Relaxed surfaces of Pb3S4Na2 (R-3m)

Miller indices refer to the conventional cell with roughly a = 4.3 Å, c = 41.4 Å. A slab's termination, or an adsorbate's site, needn't be the most stable one. Unless it was free, the lattice is the bulk crystal's, which may come from another functional.

A (1 0 -1 10) slab (8 Na, 12 Pb and 16 S atoms), relaxed in r2SCAN+rVV10:
36
Lattice="4.3137 0 0 0 18.6959 0 0 0 24.3346" pbc="T T F"
Na 2.157 5.117 7.04
S 0 3.602 7.269
Pb 2.157 1.584 7.587
Na 2.157 8.706 8.026
S 0 18.297 8.103
Pb 2.157 16.305 8.275
S 0 10.132 8.622
Pb 2.157 12.227 8.671
S 0 14.287 8.654
S 2.157 6.326 9.431
Pb 0 4.296 9.893
S 2.157 2.113 10.24
Na 0 7.795 10.29
Pb 0 0.146 10.753
S 2.157 16.673 10.957
Na 0 10.911 11.138
Pb 0 14.706 11.306
S 2.157 12.467 11.429
S 0 8.717 12.906
Pb 2.157 6.478 13.029
Na 2.157 10.273 13.197
S 0 4.511 13.377
Pb 2.157 2.342 13.581
Na 2.157 13.389 14.045
S 0 0.376 14.095
Pb 2.157 16.888 14.442
S 0 14.858 14.904
S 2.157 6.898 15.681
Pb 0 8.957 15.663
S 2.157 11.052 15.713
Pb 0 4.88 16.06
S 2.157 2.888 16.231
Na 0 12.478 16.309
Pb 0 0.904 16.748
S 2.157 17.583 17.066
Na 0 16.067 17.294

A (1 0 -1 10) slab (16 Na, 24 Pb and 32 S atoms), relaxed in r2SCAN+rVV10:
72
Lattice="8.6274 0 0 0 18.6959 0 0 0 25.966" pbc="T T F"
Na 0 10.984 7.404
Na 4.314 10.575 7.494
Pb 0 18.541 7.662
S 1.95 16.728 7.771
S 6.678 16.728 7.771
S 2.295 12.313 7.907
S 6.332 12.313 7.907
Pb 4.314 14.231 7.86
Pb 0 14.759 7.96
S 0 8.61 9.327
S 4.314 8.65 9.634
Na 2.125 10.24 9.749
Na 6.502 10.24 9.749
Pb 2.059 6.672 9.899
Pb 6.568 6.672 9.899
S 4.314 4.493 10.091
S 0 4.582 10.15
S 0 0.335 10.379
Pb 2.26 2.616 10.445
Pb 6.367 2.616 10.445
Na 2.103 13.269 10.407
Na 6.525 13.269 10.407
Pb 2.194 17.089 10.494
Pb 6.433 17.089 10.494
S 4.314 0.508 10.625
S 4.314 14.787 10.619
S 0 14.885 10.787
S 2.147 11.208 12.262
S 6.48 11.208 12.262
Pb 4.314 9.233 12.435
Pb 0 9.26 12.536
S 2.135 7.045 12.711
S 6.492 7.045 12.711
Na 4.314 12.742 12.685
Na 0 12.788 12.824
Pb 0 4.933 12.98
Pb 4.314 5.02 12.986
Na 4.314 15.86 13.142
S 2.179 2.908 13.255
S 6.449 2.908 13.255
Na 0 15.907 13.281
Pb 4.314 0.693 13.43
Pb 0 0.72 13.531
S 2.166 17.44 13.704
S 6.461 17.44 13.704
S 4.314 13.764 15.179
S 0 9.445 15.341
S 0 13.862 15.347
Pb 2.054 7.338 15.521
Pb 6.574 7.338 15.521
Pb 2.119 11.559 15.472
Pb 6.508 11.559 15.472
S 4.314 9.618 15.587
Na 2.211 15.38 15.559
Na 6.417 15.38 15.559
S 4.314 5.371 15.816
S 0 5.461 15.875
Pb 2.255 3.281 16.067
Pb 6.373 3.281 16.067
Na 2.189 18.409 16.217
Na 6.439 18.409 16.217
S 0 1.304 16.332
S 4.314 1.343 16.639
Pb 4.314 13.889 18.006
Pb 0 14.418 18.106
S 2.019 16.335 18.059
S 6.609 16.335 18.059
S 2.364 11.921 18.195
S 6.264 11.921 18.195
Pb 4.314 10.108 18.304
Na 0 18.074 18.472
Na 4.314 17.665 18.562

A (0001) slab (2 Na, 3 Pb and 4 S atoms), relaxed in r2SCAN+rVV10:
9
Lattice="4.3137 0 0 -2.1569 3.7358 0 0 0 26.8598" pbc="T T F"
Na 0 0 7.438
S 0 2.491 8.367
Pb 2.157 1.245 10.095
S 0 0 11.772
Pb 0 2.491 13.43
S 2.157 1.245 15.087
Pb 0 0 16.764
S 0 2.491 18.493
Na 2.157 1.245 19.422

A (10-17) slab (8 Na, 12 Pb and 16 S atoms), relaxed in r2SCAN+rVV10 with the first 16 atoms held:
36
Lattice="4.3137 0 0 -2.1569 16.4454 0 0 0 26.3894" pbc="T T F"
S 0 10.182 11.12
Pb 2.157 12.3 11.265
S 0 14.372 11.438
Pb 0 0 11.611
S 2.157 2.074 11.783
Pb 0 4.145 11.957
S 2.157 6.263 12.101
Na 0 7.745 12.644
Na 0 10.681 13.746
S 2.157 12.163 14.288
Pb 0 14.28 14.433
S 2.157 16.352 14.606
Pb 2.157 1.98 14.779
S 0 4.054 14.951
Pb 2.157 6.125 15.125
S 0 8.243 15.269
Na 0.001 6.707 7.325
S 2.159 8.203 7.981
Pb 0.002 10.332 8.289
S 2.156 12.43 8.461
Pb 0 14.511 8.653
S 0 0.117 8.844
Pb 2.156 2.208 8.982
S -0.001 4.271 9.008
Na 2.157 5.796 9.465
Na 2.157 8.65 10.59
Na 2.157 9.775 15.799
Na 2.157 12.63 16.924
S 0.001 14.154 17.381
Pb 2.157 16.217 17.407
S 2.157 1.863 17.545
Pb 0 3.914 17.736
S 2.157 5.995 17.928
Pb -0.002 8.093 18.1
S 2.155 10.223 18.408
Na -0.001 11.718 19.065

A (10-14) slab (6 Na, 9 Pb and 12 S atoms), relaxed in r2SCAN+rVV10 with the first 11 atoms held:
27
Lattice="4.3137 0 0 0 14.808 0 0 0 25.254" pbc="T T F"
S 0 10.052 10.808
S 2.157 6.013 10.928
Pb 2.157 12.09 11.402
Na 0 7.345 11.775
S 0 14.076 12.015
Pb 2.157 1.257 12.627
S 0 3.245 13.239
Na 0 9.977 13.479
Pb 2.157 5.232 13.852
S 2.157 11.308 14.326
S 0 7.27 14.446
Na 2.157 3.4 7.36
S 0 5.002 7.608
Na 2.157 6.533 8.255
Pb 0 10.87 8.323
S 2.157 12.583 8.503
Pb 0 0.075 9.39
S 2.157 1.862 9.699
Pb 0 4.217 10.208
Pb 0 13.104 15.046
S 2.157 0.652 15.555
Pb 0 2.438 15.864
S 2.157 4.739 16.751
Pb 0 6.452 16.931
Na 2.157 10.789 16.999
S 0 12.32 17.646
Na 2.157 13.922 17.894
